Relaxed structures from a DFT study of the aqueous cleavage of the Si-Si bond of SiH2(SiH3)-SiH3 (a cluster model of silicon) by HCl; 3 further explicit waters, its parts already together

They can include metastable forms and fragments. Learned potentials proposed many of the starting structures.

The reactants' complex (1 Cl, 15 H, 3 O and 3 Si atoms, singlet), relaxed in B3LYP-D4 in a continuum of water:
22
pbc="F F F"
Si -1.459 -0.805 -2.313
Si 0.738 -0.241 -1.712
Si 0.916 2.075 -1.364
Cl -1.528 -2.462 1.327
O 1.299 -1.694 2.254
O -1.554 0.596 1.556
O 0.875 0.773 2.125
H -2.433 -0.235 -1.348
H -1.656 -2.275 -2.397
H -1.749 -0.222 -3.653
H 1.656 -0.627 -2.82
H 1.163 -0.975 -0.494
H 2.242 2.44 -0.798
H -0.142 2.547 -0.432
H 0.746 2.789 -2.657
H 0.417 -2.041 1.942
H 1.936 -1.971 1.575
H -1.644 -0.388 1.421
H -1.782 1.001 0.703
H -0.155 0.78 1.881
H 1.129 -0.25 2.204
H 0.986 1.187 2.999

The products' complex (1 Cl, 15 H, 3 O and 3 Si atoms, singlet), relaxed in B3LYP-D4 in a continuum of water:
22
pbc="F F F"
Si 1.473 -0.206 -1.436
Si -0.865 -0.08 -1.392
Si -0.321 -3.004 1.502
Cl -0.928 -1.803 -3.023
O 0.038 0.876 2.331
O -0.961 1.361 -0.071
O 0.126 3.596 -0.983
H 2.117 0.663 -0.411
H 1.958 0.231 -2.773
H 1.927 -1.601 -1.21
H -1.641 -0.919 -0.461
H -1.575 0.817 -2.322
H 0.696 -1.93 1.387
H 0.179 -4.053 2.426
H -0.569 -3.598 0.167
H -1.58 -2.435 2.041
H 0.78 0.254 2.25
H -0.598 0.424 2.908
H -0.594 1.166 0.843
H -0.563 2.233 -0.368
H 1.087 3.596 -0.845
H -0.185 4.412 -0.558
